Relaxed structures: Fm-3m Ag(111) on Im-3 CoSb3(110)

15 cells of Ag(111) on 2 of CoSb3(110), with [1-32] along [1-1-1]; the film is strained by +4.1% and +2.0% in the plane and −2.2% along its normal. The learned potential PET-MAD placed the film on the substrate, for up to three pairs of terminations. DFT then relaxed up to 6 Å on each side of the interface, with the rest of the substrate held and the rest of the film rigid, and the same atoms of each slab alone.

The interface (Ag75Co32Sb96), relaxed in r2SCAN+rVV10:
203
Lattice="7.811 0 0 2.6037 14.7286 0 0 0 50.4" pbc="T T F"
Co 3.855 0.066 7.293
Co 9.062 7.431 7.293
Sb 2.55 1.949 8.015
Sb 7.757 9.313 8.015
Sb 4.385 4.216 8.072
Sb 7.886 5.483 8.076
Sb 9.593 11.58 8.072
Sb 5.282 12.848 8.076
Sb 5.277 0.052 9.197
Sb 6.793 2.501 9.189
Sb 2.674 7.417 9.197
Sb 4.19 9.865 9.189
Sb 6.179 6.685 10.092
Sb 3.575 14.049 10.092
Co 1.281 1.845 10.182
Sb 1.728 4.322 10.236
Co 3.938 5.501 10.199
Co 6.489 9.21 10.182
Sb 6.935 11.686 10.236
Co 9.146 12.865 10.199
Sb 3.483 1.268 11.255
Sb 5.135 3.628 11.312
Sb 8.69 8.633 11.255
Sb 2.532 10.992 11.312
Sb 7.86 5.488 12.275
Sb 5.256 12.853 12.275
Sb 7.841 1.807 12.364
Sb 3.524 6.73 12.384
Sb 5.238 9.171 12.364
Sb 8.731 14.094 12.384
Co 3.905 0 13.398
Co 6.509 3.682 13.398
Co 1.302 7.364 13.398
Co 3.905 11.046 13.398
Sb 1.694 0.64 14.412
Sb 5.169 5.554 14.412
Sb 6.902 8.004 14.412
Sb 2.565 12.918 14.412
Sb 5.169 1.868 14.512
Sb 2.565 9.233 14.512
Sb 7.85 3.74 15.526
Sb 1.694 6.081 15.526
Sb 5.246 11.104 15.526
Sb 6.902 13.446 15.526
Sb 3.513 3.039 16.54
Sb 8.721 10.403 16.54
Sb 6.902 0.643 16.634
Co 1.302 1.841 16.587
Co 3.905 5.523 16.587
Sb 4.298 8.007 16.634
Co 6.509 9.205 16.587
Co 9.113 12.887 16.587
Sb 6.117 4.965 17.648
Sb 7.772 7.306 17.648
Sb 3.513 12.329 17.648
Sb 5.169 14.671 17.648
Sb 5.246 1.814 18.662
Sb 2.642 9.178 18.662
Sb 0.91 3.042 18.762
Sb 2.642 5.493 18.762
Sb 6.117 10.406 18.762
Sb 7.85 12.857 18.762
Co 3.905 0 19.776
Co 6.509 3.682 19.776
Co 1.302 7.364 19.776
Co 3.905 11.046 19.776
Sb 2.565 1.872 20.79
Sb 4.298 4.322 20.79
Sb 7.772 9.236 20.79
Sb 9.505 11.686 20.79
Sb 7.772 5.551 20.89
Sb 5.169 12.915 20.89
Sb 5.246 0.058 21.904
Sb 6.902 2.399 21.904
Sb 2.642 7.422 21.904
Sb 4.298 9.763 21.904
Sb 6.117 6.721 22.918
Sb 3.513 14.085 22.918
Co 1.302 1.841 22.965
Sb 1.694 4.325 23.012
Co 3.905 5.523 22.965
Co 6.509 9.205 22.965
Sb 6.902 11.69 23.012
Co 9.113 12.887 22.965
Sb 3.513 1.283 24.026
Sb 5.169 3.624 24.026
Sb 8.72 8.647 24.026
Sb 2.565 10.989 24.026
Sb 7.85 5.496 25.04
Sb 5.246 12.86 25.04
Sb 7.85 1.811 25.14
Sb 3.513 6.724 25.14
Sb 5.246 9.175 25.14
Sb 8.72 14.089 25.14
Co 3.905 0 26.154
Co 6.509 3.682 26.154
Co 1.302 7.364 26.154
Co 3.905 11.046 26.154
Sb 1.684 0.621 27.188
Sb 5.167 5.567 27.164
Sb 6.892 7.984 27.18
Sb 2.566 12.924 27.154
Sb 5.164 1.87 27.258
Sb 2.577 9.225 27.272
Sb 7.841 3.751 28.282
Sb 1.675 6.09 28.289
Sb 5.259 11.111 28.262
Sb 6.903 13.453 28.302
Sb 3.436 3.091 29.185
Sb 8.695 10.429 29.221
Co 3.886 5.538 29.335
Co 6.52 9.19 29.332
Co 9.122 12.892 29.328
Sb 6.899 0.641 29.396
Co 1.298 1.84 29.351
Sb 4.27 8.02 29.437
Sb 3.547 12.374 30.346
Sb 6.106 5.018 30.364
Sb 2.628 -0.001 30.5
Sb 7.837 7.325 30.489
Sb 5.13 1.898 31.27
Sb 2.541 9.285 31.435
Sb 6.177 10.348 31.487
Sb 0.907 2.98 31.59
Sb 2.719 5.387 31.582
Sb 7.997 12.714 31.586
Co 6.452 3.649 32.282
Co 4.003 11.06 32.28
Ag 2.038 0.876 33.702
Ag 7.779 5.713 33.717
Ag 8.401 8.73 33.709
Ag 5.707 7.796 33.843
Ag 9.3 11.598 33.783
Ag 9.563 14.566 33.834
Ag 2.529 3.685 33.904
Ag 5.008 5.01 33.855
Ag 2.781 6.798 33.94
Ag 6.802 13.703 33.905
Ag 4.846 1.939 33.988
Ag 4.077 12.877 33.998
Ag 6.171 10.709 34.129
Ag 7.657 2.595 34.198
Ag 3.443 9.5 34.171
Ag 6.861 4.467 36.147
Ag 7.413 7.368 36.117
Ag 3.608 0.531 36.174
Ag 4.156 3.507 36.225
Ag 1.801 5.377 36.167
Ag 4.591 6.46 36.211
Ag 8.023 10.324 36.173
Ag 2.949 11.357 36.223
Ag 8.496 13.235 36.175
Ag 3.425 14.369 36.211
Ag 6.358 1.434 36.287
Ag 1.481 2.468 36.297
Ag 2.289 8.299 36.28
Ag 5.198 9.317 36.302
Ag 5.71 12.366 36.257
Ag 5.303 0.165 38.509
Ag 0.269 1.147 38.509
Ag 3.046 2.129 38.509
Ag 5.824 3.111 38.509
Ag 0.79 4.093 38.509
Ag 3.567 5.075 38.509
Ag 6.344 6.057 38.509
Ag 1.31 7.039 38.509
Ag 4.088 8.021 38.509
Ag 6.865 9.002 38.509
Ag 1.831 9.984 38.509
Ag 4.608 10.966 38.509
Ag 7.386 11.948 38.509
Ag 2.352 12.93 38.509
Ag 5.129 13.912 38.509
Ag 1.949 0.816 40.802
Ag 4.726 1.798 40.802
Ag 7.504 2.78 40.802
Ag 2.47 3.762 40.802
Ag 5.247 4.744 40.802
Ag 8.024 5.726 40.802
Ag 2.991 6.708 40.802
Ag 5.768 7.69 40.802
Ag 8.545 8.672 40.802
Ag 3.511 9.653 40.802
Ag 6.289 10.635 40.802
Ag 9.066 11.617 40.802
Ag 4.032 12.599 40.802
Ag 6.809 13.581 40.802
Ag 9.587 14.563 40.802
Ag 3.631 0.477 43.097
Ag 6.409 1.459 43.097
Ag 1.375 2.441 43.097
Ag 4.152 3.423 43.097
Ag 6.929 4.405 43.097
Ag 1.896 5.387 43.097
Ag 4.673 6.369 43.097
Ag 7.45 7.351 43.097
Ag 2.416 8.332 43.097
Ag 5.194 9.314 43.097
Ag 7.971 10.296 43.097
Ag 2.937 11.278 43.097
Ag 5.714 12.26 43.097
Ag 8.492 13.242 43.097
Ag 3.458 14.224 43.097

The strained slab of Fm-3m Ag(111) alone (Ag75), relaxed in r2SCAN+rVV10:
75
Lattice="7.811 0 0 2.6037 14.7286 0 0 0 22.4" pbc="T T F"
Ag 1.928 0.859 6.618
Ag 4.702 1.838 6.617
Ag 7.479 2.821 6.617
Ag 2.444 3.796 6.618
Ag 5.225 4.787 6.618
Ag 8.004 5.764 6.617
Ag 2.974 6.742 6.618
Ag 5.747 7.731 6.616
Ag 8.524 8.709 6.617
Ag 3.489 9.691 6.615
Ag 6.268 10.675 6.617
Ag 9.046 11.655 6.614
Ag 4.011 12.636 6.617
Ag 6.788 13.619 6.616
Ag 9.563 14.602 6.617
Ag 3.616 0.504 8.906
Ag 6.394 1.486 8.908
Ag 1.359 2.471 8.909
Ag 4.138 3.453 8.908
Ag 6.915 4.435 8.909
Ag 1.881 5.414 8.908
Ag 4.66 6.401 8.91
Ag 7.437 7.378 8.907
Ag 2.404 8.364 8.907
Ag 5.18 9.345 8.906
Ag 7.958 10.324 8.907
Ag 2.926 11.307 8.909
Ag 5.702 12.289 8.907
Ag 8.478 13.269 8.907
Ag 3.443 14.252 8.907
Ag 5.306 0.159 11.197
Ag 0.272 1.14 11.197
Ag 3.049 2.122 11.197
Ag 5.826 3.104 11.197
Ag 0.793 4.086 11.197
Ag 3.57 5.068 11.197
Ag 6.347 6.05 11.197
Ag 1.313 7.032 11.197
Ag 4.091 8.014 11.197
Ag 6.868 8.996 11.197
Ag 1.834 9.977 11.197
Ag 4.611 10.959 11.197
Ag 7.389 11.941 11.197
Ag 2.355 12.923 11.197
Ag 5.132 13.905 11.197
Ag 1.952 0.81 13.49
Ag 4.729 1.792 13.49
Ag 7.507 2.773 13.49
Ag 2.473 3.755 13.49
Ag 5.25 4.737 13.49
Ag 8.027 5.719 13.49
Ag 2.994 6.701 13.49
Ag 5.771 7.683 13.49
Ag 8.548 8.665 13.49
Ag 3.514 9.647 13.49
Ag 6.292 10.629 13.49
Ag 9.069 11.611 13.49
Ag 4.035 12.592 13.49
Ag 6.812 13.574 13.49
Ag 9.589 14.556 13.49
Ag 3.634 0.47 15.786
Ag 6.412 1.452 15.786
Ag 1.378 2.434 15.786
Ag 4.155 3.416 15.786
Ag 6.932 4.398 15.786
Ag 1.899 5.38 15.786
Ag 4.676 6.362 15.786
Ag 7.453 7.344 15.786
Ag 2.419 8.326 15.786
Ag 5.197 9.308 15.786
Ag 7.974 10.29 15.786
Ag 2.94 11.271 15.786
Ag 5.717 12.253 15.786
Ag 8.495 13.235 15.786
Ag 3.461 14.217 15.786

The interface (Ag75Co32Sb96), relaxed in r2SCAN+rVV10:
203
Lattice="7.811 0 0 2.6037 14.7286 0 0 0 50.4" pbc="T T F"
Co 3.841 5.29 7.272
Co 9.049 12.654 7.272
Sb 1.929 3.842 7.413
Sb 7.136 11.207 7.413
Sb 3.52 1.29 8.111
Sb 8.727 8.654 8.111
Sb 5.198 3.575 8.205
Sb 2.594 10.94 8.205
Sb 7.811 1.815 9.143
Sb 3.469 6.766 9.143
Sb 5.207 9.18 9.143
Sb 8.677 14.131 9.143
Sb 8.175 5.242 9.333
Sb 5.571 12.606 9.333
Co 6.522 3.678 10.3
Co 9.097 7.354 10.253
Co 3.918 11.042 10.3
Co 6.494 14.718 10.253
Sb 1.655 0.65 11.209
Sb 5.154 5.577 11.228
Sb 6.863 8.014 11.209
Sb 2.55 12.942 11.228
Sb 5.184 1.85 11.345
Sb 2.581 9.214 11.345
Sb 7.848 3.739 12.408
Sb 1.691 6.09 12.398
Sb 5.245 11.104 12.408
Sb 6.898 13.454 12.398
Co 1.302 1.841 13.43
Sb 3.513 3.039 13.383
Co 3.905 5.523 13.43
Co 6.509 9.205 13.43
Sb 8.721 10.403 13.383
Co 9.113 12.887 13.43
Sb 6.902 0.643 13.477
Sb 4.298 8.007 13.477
Sb 6.117 4.965 14.491
Sb 7.772 7.306 14.491
Sb 3.513 12.329 14.491
Sb 5.169 14.671 14.491
Sb 5.246 1.814 15.505
Sb 2.642 9.178 15.505
Sb 0.91 3.042 15.605
Sb 2.642 5.493 15.605
Sb 6.117 10.406 15.605
Sb 7.85 12.857 15.605
Co 3.905 0 16.619
Co 6.509 3.682 16.619
Co 1.302 7.364 16.619
Co 3.905 11.046 16.619
Sb 2.565 1.872 17.633
Sb 4.298 4.322 17.633
Sb 7.772 9.236 17.633
Sb 9.505 11.686 17.633
Sb 7.772 5.551 17.733
Sb 5.169 12.915 17.733
Sb 5.246 0.058 18.747
Sb 6.902 2.399 18.747
Sb 2.642 7.422 18.747
Sb 4.298 9.763 18.747
Co 1.302 1.841 19.808
Co 3.905 5.523 19.808
Sb 6.117 6.721 19.76
Co 6.509 9.205 19.808
Co 9.113 12.887 19.808
Sb 3.513 14.085 19.76
Sb 1.694 4.325 19.855
Sb 6.902 11.69 19.855
Sb 3.513 1.283 20.869
Sb 5.169 3.624 20.869
Sb 8.72 8.647 20.869
Sb 2.565 10.989 20.869
Sb 7.85 5.496 21.883
Sb 5.246 12.86 21.883
Sb 7.85 1.811 21.983
Sb 3.513 6.724 21.983
Sb 5.246 9.175 21.983
Sb 8.72 14.089 21.983
Co 3.905 0 22.996
Co 6.509 3.682 22.996
Co 1.302 7.364 22.996
Co 3.905 11.046 22.996
Sb 1.694 0.64 24.01
Sb 5.169 5.554 24.01
Sb 6.902 8.004 24.01
Sb 2.565 12.918 24.01
Sb 5.169 1.868 24.11
Sb 2.565 9.233 24.11
Sb 7.85 3.74 25.124
Sb 1.694 6.081 25.124
Sb 5.246 11.104 25.124
Sb 6.902 13.446 25.124
Sb 3.513 3.039 26.138
Sb 8.721 10.403 26.138
Sb 6.902 0.643 26.233
Co 1.302 1.841 26.185
Co 3.905 5.523 26.185
Sb 4.298 8.007 26.233
Co 6.509 9.205 26.185
Co 9.113 12.887 26.185
Sb 6.116 4.969 27.249
Sb 7.772 7.295 27.232
Sb 3.516 12.341 27.225
Sb 5.179 14.667 27.246
Sb 2.615 9.186 28.223
Sb 5.236 1.832 28.256
Sb 6.143 10.412 28.339
Sb 0.924 3.035 28.374
Sb 2.664 5.461 28.398
Sb 7.893 12.825 28.411
Co 9.102 7.358 29.347
Co 3.901 11.04 29.297
Co 6.5 3.695 29.361
Co 6.519 14.719 29.369
Sb 2.607 1.861 30.431
Sb 7.794 9.231 30.399
Sb 4.298 4.279 30.489
Sb 7.702 5.632 30.489
Sb 9.528 11.58 30.499
Sb 5.097 12.949 30.451
Sb 4.311 9.846 31.357
Sb 5.182 0.155 31.506
Sb 6.887 2.569 31.522
Sb 2.508 7.572 31.524
Sb 2.878 14.277 31.575
Sb 5.483 6.878 31.802
Co 1.171 1.664 32.325
Co 6.377 9.129 32.326
Ag 8.656 5.801 33.578
Ag 4.779 12.713 33.637
Ag 2.959 3.688 33.713
Ag 9.792 11.735 33.732
Ag 8.996 8.822 33.765
Ag 5.361 1.945 33.907
Ag 5.709 4.804 33.87
Ag 2.803 0.809 34.016
Ag 3.54 6.73 34.029
Ag 7.024 10.903 33.997
Ag 7.554 13.654 33.97
Ag 8.005 3.111 34.147
Ag 4.257 9.835 34.068
Ag 7.753 0.003 34.195
Ag 6.451 7.569 34.306
Ag 2.019 2.494 36.214
Ag 4.735 3.508 36.197
Ag 2.441 5.371 36.166
Ag 3.088 8.477 36.228
Ag 8.701 10.405 36.184
Ag 3.599 11.46 36.199
Ag 6.357 12.409 36.232
Ag 4.363 0.57 36.283
Ag 7.037 1.6 36.306
Ag 7.467 4.674 36.261
Ag 5.163 6.399 36.333
Ag 8.252 7.462 36.274
Ag 5.897 9.449 36.293
Ag 9.162 13.289 36.257
Ag 4.197 14.292 36.294
Ag 5.977 0.235 38.543
Ag 0.943 1.216 38.543
Ag 3.72 2.198 38.543
Ag 6.498 3.18 38.543
Ag 1.464 4.162 38.543
Ag 4.241 5.144 38.543
Ag 7.018 6.126 38.543
Ag 1.985 7.108 38.543
Ag 4.762 8.09 38.543
Ag 7.539 9.072 38.543
Ag 2.505 10.054 38.543
Ag 5.282 11.036 38.543
Ag 8.06 12.017 38.543
Ag 3.026 12.999 38.543
Ag 5.803 13.981 38.543
Ag 2.623 0.886 40.836
Ag 5.4 1.868 40.836
Ag 8.178 2.849 40.836
Ag 3.144 3.831 40.836
Ag 5.921 4.813 40.836
Ag 8.698 5.795 40.836
Ag 3.665 6.777 40.836
Ag 6.442 7.759 40.836
Ag 9.219 8.741 40.836
Ag 4.185 9.723 40.836
Ag 6.963 10.705 40.836
Ag 9.74 11.687 40.836
Ag 4.706 12.669 40.836
Ag 7.483 13.65 40.836
Ag 10.261 14.632 40.836
Ag 4.305 0.547 43.132
Ag 7.083 1.528 43.132
Ag 2.049 2.51 43.132
Ag 4.826 3.492 43.132
Ag 7.603 4.474 43.132
Ag 2.57 5.456 43.132
Ag 5.347 6.438 43.132
Ag 8.124 7.42 43.132
Ag 3.09 8.402 43.132
Ag 5.868 9.384 43.132
Ag 8.645 10.366 43.132
Ag 3.611 11.348 43.132
Ag 6.388 12.329 43.132
Ag 9.166 13.311 43.132
Ag 4.132 14.293 43.132
